Relaxed structures: Fm-3m LiF(100) on Cmce Bi2TeO6(110)

6 cells of LiF(100) on 1 of Bi2TeO6(110), with [011] along [001]; the film is strained by +3.0% and −4.2% in the plane and +0.4% along its normal. The learned potential PET-MAD placed the film on the substrate, for up to three pairs of terminations. DFT then relaxed up to 6 Å on each side of the interface, with the rest of the substrate held and the rest of the film rigid, and the same atoms of each slab alone.

The interface (16 Bi, 54 F, 54 Li, 48 O and 8 Te atoms), relaxed in r2SCAN+rVV10:
180
Lattice="5.3732 0 0 0 8.6704 0 0 0 51.84" pbc="T T F"
O 2.069 2.258 6.806
Bi 0.202 5.498 7.802
O 2.377 4.639 8.149
O 1.411 7.132 8.283
Te 2.682 2.768 8.424
O 4.197 7.064 8.375
O 4.456 3.376 9.043
Bi 5.365 0.052 9.136
O 3.104 1.069 9.131
Bi 2.726 6.433 9.892
O 1.537 2.81 9.977
O 0.316 5.338 10.089
O 1.328 8.023 10.841
Te 5.364 3.627 10.85
O 4.079 8.047 10.861
O 4.959 1.91 11.434
Bi 2.761 0.972 11.661
O 3.84 4.432 11.769
O 1.137 3.815 12.378
Bi 0.07 7.273 12.557
O 2.293 6.258 12.849
O 1.343 0.172 13.418
O 4.03 0.208 13.406
Te 2.687 4.525 13.412
O 3.08 2.793 13.976
Bi 5.321 1.828 14.289
O 4.03 5.36 14.551
O 1.343 4.52 14.824
Bi 2.635 8.051 15.085
O 0.393 7.087 15.399
O 1.343 1.001 15.968
O 4.03 1.037 15.956
Te 0 5.354 15.962
O 4.98 3.622 16.525
Bi 2.739 2.657 16.839
O 4.03 6.189 17.1
O 1.343 5.349 17.373
Bi 0.052 0.21 17.635
O 2.293 7.916 17.948
O 1.343 1.83 18.517
O 4.03 1.866 18.506
Te 2.687 6.183 18.512
O 3.08 4.451 19.075
Bi 5.321 3.486 19.389
O 4.03 7.018 19.65
O 1.343 6.178 19.923
Bi 2.635 1.039 20.184
O 0.393 0.074 20.498
O 1.343 2.659 21.067
O 4.03 2.695 21.055
Te 0 7.012 21.061
O 4.98 5.28 21.625
Bi 2.795 4.301 21.985
O 3.805 7.719 22.025
O 1.184 7.093 22.611
Bi 0.104 1.907 22.721
O 2.363 0.966 23.046
Te 2.68 7.879 23.582
O 1.365 3.48 23.682
O 4.066 3.523 23.651
O 3.038 6.143 24.25
O 4.43 8.469 24.352
Bi 0.026 5.074 24.603
O 1.618 8.061 25.184
Bi 2.703 2.759 25.438
O 0.529 1.787 25.826
Te 5.236 0.077 26.031
O 1.459 4.429 26.236
O 4.097 4.428 26.264
Bi 2.776 6.056 26.728
O 3.687 0.653 26.837
O 5.346 7.072 26.818
Li 0.441 3.889 28.06
Li 3.243 1.191 28.704
F 1.864 2.634 28.727
F 1.684 5.521 28.784
F 4.221 5.679 28.893
Li 0.356 7.029 28.919
F 4.552 2.703 28.962
F 1.796 8.439 28.971
Li 0.508 1.283 29.148
Li 3.166 3.996 29.115
F 4.539 8.505 29.222
Li 3.191 7.251 29.31
F 3.133 1.279 31.05
Li 4.508 2.71 30.987
F 3.117 4.135 30.989
Li 1.738 5.541 31.035
Li 4.496 5.545 31.011
F 0.447 6.986 31.005
F 0.485 1.286 31.056
Li 1.79 2.715 31.057
F 0.447 4.137 31.085
F 3.107 7.018 31.089
Li 1.786 8.502 31.051
Li 4.498 8.531 31.098
Li 3.136 1.267 33.029
F 4.476 2.699 33.041
Li 0.442 4.139 33.038
Li 3.137 4.141 33.049
F 1.79 5.58 33.043
F 4.47 5.583 33.035
Li 0.448 7.016 33.03
Li 3.129 7.023 33.047
F 1.785 8.477 33.034
F 4.484 8.48 33.036
Li 0.454 1.271 33.058
F 1.797 2.704 33.05
F 0.448 1.252 35.035
F 3.134 1.252 35.035
Li 1.791 2.697 35.035
Li 4.478 2.697 35.035
F 0.448 4.142 35.035
F 3.134 4.142 35.035
Li 1.791 5.587 35.035
Li 4.478 5.587 35.035
F 0.448 7.032 35.035
F 3.134 7.032 35.035
Li 1.791 8.477 35.035
Li 4.478 8.477 35.035
Li 0.448 1.252 37.026
Li 3.134 1.252 37.026
F 1.791 2.697 37.026
F 4.478 2.697 37.026
Li 0.448 4.142 37.026
Li 3.134 4.142 37.026
F 1.791 5.587 37.026
F 4.478 5.587 37.026
Li 0.448 7.032 37.026
Li 3.134 7.032 37.026
F 1.791 8.477 37.026
F 4.478 8.477 37.026
F 0.448 1.252 39.019
F 3.134 1.252 39.019
Li 1.791 2.697 39.019
Li 4.478 2.697 39.019
F 0.448 4.142 39.019
F 3.134 4.142 39.019
Li 1.791 5.587 39.019
Li 4.478 5.587 39.019
F 0.448 7.032 39.019
F 3.134 7.032 39.019
Li 1.791 8.477 39.019
Li 4.478 8.477 39.019
Li 0.448 1.252 41.011
Li 3.134 1.252 41.011
F 1.791 2.697 41.011
F 4.478 2.697 41.011
Li 0.448 4.142 41.011
Li 3.134 4.142 41.011
F 1.791 5.587 41.011
F 4.478 5.587 41.011
Li 0.448 7.032 41.011
Li 3.134 7.032 41.011
F 1.791 8.477 41.011
F 4.478 8.477 41.011
F 0.451 1.251 43.004
F 3.138 1.251 43.004
Li 1.796 2.699 43.012
Li 4.483 2.699 43.012
F 0.451 4.141 43.004
F 3.138 4.141 43.004
Li 1.796 5.589 43.012
Li 4.483 5.589 43.012
F 0.451 7.032 43.004
F 3.138 7.032 43.004
Li 1.796 8.479 43.012
Li 4.483 8.479 43.012
Li 0.45 1.25 44.95
Li 3.137 1.25 44.95
F 1.796 2.697 45.033
F 4.482 2.697 45.033
Li 0.45 4.14 44.95
Li 3.137 4.14 44.95
F 1.796 5.587 45.033
F 4.482 5.587 45.033
Li 0.45 7.031 44.95
Li 3.137 7.031 44.95
F 1.796 8.477 45.033
F 4.482 8.477 45.033

The strained slab of Fm-3m LiF(100) alone (54 F and 54 Li atoms), relaxed in r2SCAN+rVV10:
108
Lattice="5.3732 0 0 0 8.6704 0 0 0 30.24" pbc="T T F"
F 0.509 2.753 7.127
F 3.196 2.753 7.127
F 0.51 5.642 7.127
F 3.197 5.643 7.127
F 0.509 8.533 7.127
F 3.196 8.533 7.127
Li 1.853 1.307 7.187
Li 4.538 1.307 7.186
Li 1.853 4.196 7.186
Li 4.54 4.197 7.187
Li 1.852 7.087 7.186
Li 4.538 7.087 7.186
F 1.852 1.308 9.143
F 4.539 1.308 9.143
Li 0.508 2.753 9.131
Li 3.193 2.753 9.135
F 1.852 4.198 9.143
F 4.539 4.198 9.143
Li 0.508 5.643 9.131
Li 3.194 5.643 9.132
F 1.852 7.088 9.143
F 4.539 7.088 9.143
Li 0.507 8.533 9.13
Li 3.195 8.534 9.131
Li 1.85 1.307 11.136
Li 4.537 1.308 11.135
F 0.508 2.754 11.135
F 3.195 2.754 11.135
Li 1.85 4.199 11.136
Li 4.537 4.199 11.135
F 0.508 5.644 11.135
F 3.195 5.644 11.135
Li 1.85 7.088 11.135
Li 4.537 7.089 11.134
F 0.508 8.534 11.135
F 3.195 8.534 11.135
F 1.85 1.31 13.129
F 4.537 1.31 13.129
Li 0.507 2.755 13.129
Li 3.193 2.755 13.129
F 1.85 4.2 13.129
F 4.537 4.2 13.129
Li 0.507 5.645 13.129
Li 3.193 5.645 13.129
F 1.85 7.09 13.129
F 4.537 7.09 13.129
Li 0.507 8.535 13.129
Li 3.193 8.535 13.129
Li 1.85 1.31 15.121
Li 4.537 1.31 15.121
F 0.507 2.755 15.121
F 3.193 2.755 15.121
Li 1.85 4.2 15.121
Li 4.537 4.2 15.121
F 0.507 5.645 15.121
F 3.193 5.645 15.121
Li 1.85 7.09 15.121
Li 4.537 7.09 15.121
F 0.507 8.535 15.121
F 3.193 8.535 15.121
F 1.85 1.31 17.113
F 4.537 1.31 17.113
Li 0.507 2.755 17.113
Li 3.193 2.755 17.113
F 1.85 4.2 17.113
F 4.537 4.2 17.113
Li 0.507 5.645 17.113
Li 3.193 5.645 17.113
F 1.85 7.09 17.113
F 4.537 7.09 17.113
Li 0.507 8.535 17.113
Li 3.193 8.535 17.113
Li 1.85 1.31 19.105
Li 4.537 1.31 19.105
F 0.507 2.755 19.105
F 3.193 2.755 19.105
Li 1.85 4.2 19.105
Li 4.537 4.2 19.105
F 0.507 5.645 19.105
F 3.193 5.645 19.105
Li 1.85 7.09 19.105
Li 4.537 7.09 19.105
F 0.507 8.535 19.105
F 3.193 8.535 19.105
F 1.853 1.309 21.099
F 4.54 1.309 21.099
Li 0.512 2.757 21.107
Li 3.198 2.757 21.107
F 1.853 4.199 21.099
F 4.54 4.199 21.099
Li 0.512 5.647 21.107
Li 3.198 5.647 21.107
F 1.853 7.09 21.099
F 4.54 7.09 21.099
Li 0.512 8.537 21.107
Li 3.198 8.537 21.107
Li 1.853 1.308 23.045
Li 4.539 1.308 23.045
Li 1.853 4.198 23.045
Li 4.539 4.198 23.045
Li 1.853 7.088 23.045
Li 4.539 7.088 23.045
F 0.512 2.755 23.128
F 3.198 2.755 23.128
F 0.512 5.645 23.128
F 3.198 5.645 23.128
F 0.512 8.535 23.128
F 3.198 8.535 23.128

The interface (16 Bi, 54 F, 54 Li, 48 O and 8 Te atoms), relaxed in r2SCAN+rVV10:
180
Lattice="5.3732 0 0 0 8.6704 0 0 0 51.2" pbc="T T F"
O 3.793 2.498 6.567
O 2.167 4.553 7.415
Bi 0.046 5.441 7.379
O 1.271 7.09 7.812
O 4.05 7.051 7.919
Te 2.697 2.815 7.982
Bi 5.258 0.024 8.663
O 2.835 1.089 8.728
O 0.895 2.756 8.935
O 3.68 3.693 9.357
Bi 2.614 6.435 9.449
O 0.282 5.318 9.601
Te 5.331 3.627 10.434
O 1.255 8.027 10.376
O 3.987 8.032 10.413
O 4.993 1.924 11.114
Bi 2.712 0.974 11.238
O 1.556 3.71 11.556
O 4.268 4.586 11.724
Bi 0.028 7.266 12.114
O 2.293 6.258 12.408
O 1.343 0.172 12.977
O 4.03 0.208 12.965
Te 2.687 4.525 12.971
O 3.08 2.793 13.534
Bi 5.321 1.828 13.848
O 4.03 5.36 14.109
O 1.343 4.52 14.382
Bi 2.635 8.051 14.644
O 0.393 7.087 14.957
O 1.343 1.001 15.526
O 4.03 1.037 15.515
Te 0 5.354 15.52
O 4.98 3.622 16.084
Bi 2.739 2.657 16.397
O 4.03 6.189 16.659
O 1.343 5.349 16.932
Bi 0.052 0.21 17.193
O 2.293 7.916 17.507
O 1.343 1.83 18.076
O 4.03 1.866 18.064
Te 2.687 6.183 18.07
O 3.08 4.451 18.633
Bi 5.321 3.486 18.947
O 4.03 7.018 19.208
O 1.343 6.178 19.482
Bi 2.635 1.039 19.743
O 0.393 0.074 20.056
O 1.343 2.659 20.626
O 4.03 2.695 20.614
Te 0 7.012 20.62
O 4.98 5.28 21.183
Bi 2.72 4.247 21.59
O 1.529 6.96 21.883
O 4.183 7.803 21.936
Bi 0.069 1.853 22.243
O 2.333 0.959 22.273
Te 2.638 7.983 23.093
O 1.233 3.444 23.247
O 3.931 3.485 23.351
O 2.866 6.33 23.978
O 0.858 8.303 23.972
Bi 5.349 5.051 24.177
O 3.727 0.247 24.389
Bi 2.747 2.82 25.169
Te 0.029 0.169 25.604
O 1.365 4.519 25.767
O 4.832 1.893 25.937
O 3.981 4.547 25.891
Bi 2.641 6.2 26.253
O 4.886 7.21 26.306
O 1.657 0.419 26.409
Li 4.637 4.111 28.008
Li 1.809 1.228 28.318
F 3.156 2.749 28.316
F 3.27 5.609 28.446
F 0.495 2.76 28.598
F 0.633 5.691 28.555
Li 4.626 7.134 28.622
F 3.199 8.485 28.638
Li 4.509 1.37 28.671
Li 1.825 4.102 28.688
F 0.457 8.573 28.761
Li 1.778 7.25 28.861
F 1.863 1.338 30.64
F 4.514 1.351 30.629
Li 0.5 2.763 30.581
Li 3.202 2.771 30.632
F 1.878 4.202 30.588
F 4.539 4.199 30.645
Li 0.493 5.605 30.598
F 4.543 7.062 30.615
Li 3.2 8.569 30.63
Li 3.24 5.613 30.656
F 1.869 7.077 30.668
Li 0.499 8.602 30.673
Li 1.858 1.327 32.619
Li 4.537 1.332 32.638
F 0.514 2.763 32.625
F 3.196 2.767 32.634
Li 1.853 4.201 32.634
Li 4.549 4.198 32.622
F 0.517 5.643 32.622
F 3.2 5.643 32.63
Li 1.857 7.089 32.631
Li 4.545 7.087 32.621
F 0.507 8.545 32.622
F 3.203 8.541 32.622
F 1.856 1.315 34.621
F 4.543 1.315 34.621
Li 0.513 2.76 34.621
Li 3.199 2.76 34.621
F 1.856 4.205 34.621
F 4.543 4.205 34.621
Li 0.513 5.65 34.621
Li 3.199 5.65 34.621
F 1.856 7.095 34.621
F 4.543 7.095 34.621
Li 0.513 8.54 34.621
Li 3.199 8.54 34.621
Li 1.856 1.315 36.613
Li 4.543 1.315 36.613
F 0.513 2.76 36.613
F 3.199 2.76 36.613
Li 1.856 4.205 36.613
Li 4.543 4.205 36.613
F 0.513 5.65 36.613
F 3.199 5.65 36.613
Li 1.856 7.095 36.613
Li 4.543 7.095 36.613
F 0.513 8.54 36.613
F 3.199 8.54 36.613
F 1.856 1.315 38.605
F 4.543 1.315 38.605
Li 0.513 2.76 38.605
Li 3.199 2.76 38.605
F 1.856 4.205 38.605
F 4.543 4.205 38.605
Li 0.513 5.65 38.605
Li 3.199 5.65 38.605
F 1.856 7.095 38.605
F 4.543 7.095 38.605
Li 0.513 8.54 38.605
Li 3.199 8.54 38.605
Li 1.856 1.315 40.597
Li 4.543 1.315 40.597
F 0.513 2.76 40.597
F 3.199 2.76 40.597
Li 1.856 4.205 40.597
Li 4.543 4.205 40.597
F 0.513 5.65 40.597
F 3.199 5.65 40.597
Li 1.856 7.095 40.597
Li 4.543 7.095 40.597
F 0.513 8.54 40.597
F 3.199 8.54 40.597
F 1.86 1.314 42.591
F 4.546 1.314 42.591
Li 0.518 2.761 42.598
Li 3.204 2.761 42.598
F 1.86 4.204 42.591
F 4.546 4.204 42.591
Li 0.518 5.651 42.598
Li 3.204 5.651 42.598
F 1.86 7.094 42.591
F 4.546 7.094 42.591
Li 0.518 8.542 42.598
Li 3.204 8.542 42.598
Li 1.859 1.313 44.537
Li 4.545 1.313 44.537
Li 1.859 4.203 44.537
Li 4.545 4.203 44.537
Li 1.859 7.093 44.537
Li 4.545 7.093 44.537
F 0.518 2.759 44.62
F 3.204 2.759 44.62
F 0.518 5.649 44.62
F 3.204 5.649 44.62
F 0.518 8.54 44.62
F 3.204 8.54 44.62

The interface (16 Bi, 54 F, 54 Li, 48 O and 8 Te atoms), relaxed in r2SCAN+rVV10:
180
Lattice="5.3732 0 0 0 8.6704 0 0 0 53.76" pbc="T T F"
Bi 2.914 0.173 7.307
O 1.571 2.094 7.564
O 2.406 4.865 8.007
O 3.819 1.694 8.635
O 4.244 7.696 8.568
O 1.657 7.855 8.62
Te 2.622 3.209 8.724
Bi 0.133 0.385 9.786
O 4.121 4.002 9.803
Bi 2.858 6.626 10.024
O 1.512 2.92 10.232
O 0.572 5.553 10.932
Te 0.01 3.819 11.324
O 1.45 8.027 11.347
O 4.089 8.128 11.253
O 4.94 2.044 11.747
Bi 2.771 0.984 12.345
O 4.006 4.577 12.464
O 1.297 3.638 12.817
Bi 0.18 7.133 12.912
O 2.293 6.258 13.359
O 1.343 0.172 13.928
O 4.03 0.208 13.916
Te 2.687 4.525 13.922
O 3.08 2.793 14.486
Bi 5.321 1.828 14.799
O 4.03 5.36 15.06
O 1.343 4.52 15.334
Bi 2.635 8.051 15.595
O 0.393 7.087 15.909
O 1.343 1.001 16.478
O 4.03 1.037 16.466
Te 0 5.354 16.472
O 4.98 3.622 17.035
Bi 2.739 2.657 17.349
O 4.03 6.189 17.61
O 1.343 5.349 17.883
Bi 0.052 0.21 18.145
O 2.293 7.916 18.458
O 1.343 1.83 19.027
O 4.03 1.866 19.015
Te 2.687 6.183 19.021
O 3.08 4.451 19.585
Bi 5.321 3.486 19.898
O 4.03 7.018 20.16
O 1.343 6.178 20.433
Bi 2.635 1.039 20.694
O 0.393 0.074 21.008
O 1.343 2.659 21.577
O 4.03 2.695 21.565
Te 0 7.012 21.571
O 4.98 5.28 22.134
Bi 2.803 4.373 22.518
O 3.972 7.875 22.657
O 1.249 7.031 23.085
Bi 0.077 1.892 23.176
O 2.291 0.847 23.689
O 4.068 3.506 24.107
Te 2.707 7.753 24.139
O 1.395 3.43 24.15
O 3.182 6.008 24.538
Bi 0.041 5.084 25.335
O 4.134 8.594 25.262
Bi 2.732 2.572 25.637
O 1.553 7.71 25.759
O 0.577 1.475 26.322
O 4.205 3.916 26.737
Te 5.34 8.341 26.693
O 1.487 3.994 26.792
O 5.02 6.592 27.151
Bi 0.144 2.906 27.974
O 4.679 0.434 28.242
Li 5.039 0.143 30.206
F 1.051 4.483 30.4
Li 5.076 6.006 30.436
F 1.061 7.412 30.422
Li 2.418 0.172 30.516
F 1.086 1.665 30.455
F 3.751 1.699 30.518
F 3.764 4.499 30.459
Li 2.406 5.979 30.451
F 3.725 7.393 30.503
Li 2.432 3.094 30.607
Li 5.066 3.083 30.751
Li 1.043 7.429 32.428
Li 3.759 7.423 32.449
F 2.4 0.191 32.481
F 5.092 0.193 32.495
Li 1.058 1.594 32.492
Li 3.752 1.596 32.5
F 2.401 3.096 32.505
Li 1.067 4.557 32.517
Li 3.74 4.565 32.508
F 2.395 5.964 32.468
F 5.096 5.963 32.468
F 5.098 3.092 32.552
Li 2.403 0.183 34.484
Li 5.093 0.184 34.477
F 1.064 1.634 34.488
F 3.745 1.634 34.487
Li 2.405 3.082 34.487
Li 5.092 3.082 34.502
F 1.063 4.537 34.49
F 3.746 4.538 34.486
Li 2.402 5.987 34.484
Li 5.092 5.984 34.484
F 1.061 7.416 34.478
F 3.747 7.415 34.477
F 2.405 0.194 36.478
F 5.091 0.194 36.478
Li 1.061 1.639 36.478
Li 3.748 1.639 36.478
F 2.405 3.084 36.478
F 5.091 3.084 36.478
Li 1.061 4.529 36.478
Li 3.748 4.529 36.478
F 2.405 5.974 36.478
F 5.091 5.974 36.478
Li 1.061 7.419 36.478
Li 3.748 7.419 36.478
Li 2.405 0.194 38.471
Li 5.091 0.194 38.471
F 1.061 1.639 38.471
F 3.748 1.639 38.471
Li 2.405 3.084 38.471
Li 5.091 3.084 38.471
F 1.061 4.529 38.471
F 3.748 4.529 38.471
Li 2.405 5.974 38.471
Li 5.091 5.974 38.471
F 1.061 7.419 38.471
F 3.748 7.419 38.471
F 2.405 0.194 40.462
F 5.091 0.194 40.462
Li 1.061 1.639 40.462
Li 3.748 1.639 40.462
F 2.405 3.084 40.462
F 5.091 3.084 40.462
Li 1.061 4.529 40.462
Li 3.748 4.529 40.462
F 2.405 5.974 40.462
F 5.091 5.974 40.462
Li 1.061 7.419 40.462
Li 3.748 7.419 40.462
Li 2.405 0.194 42.455
Li 5.091 0.194 42.455
F 1.061 1.639 42.455
F 3.748 1.639 42.455
Li 2.405 3.084 42.455
Li 5.091 3.084 42.455
F 1.061 4.529 42.455
F 3.748 4.529 42.455
Li 2.405 5.974 42.455
Li 5.091 5.974 42.455
F 1.061 7.419 42.455
F 3.748 7.419 42.455
F 2.408 0.193 44.448
F 5.095 0.193 44.448
F 2.408 3.083 44.448
F 5.095 3.083 44.448
F 2.408 5.974 44.448
F 5.095 5.974 44.448
Li 1.066 1.641 44.456
Li 3.753 1.641 44.456
Li 1.066 4.531 44.456
Li 3.753 4.531 44.456
Li 1.066 7.421 44.456
Li 3.753 7.421 44.456
Li 2.407 0.192 46.394
Li 5.094 0.192 46.394
Li 2.407 3.082 46.394
Li 5.094 3.082 46.394
Li 2.407 5.973 46.394
Li 5.094 5.973 46.394
F 1.066 1.639 46.477
F 3.753 1.639 46.477
F 1.066 4.529 46.477
F 3.753 4.529 46.477
F 1.066 7.419 46.477
F 3.753 7.419 46.477
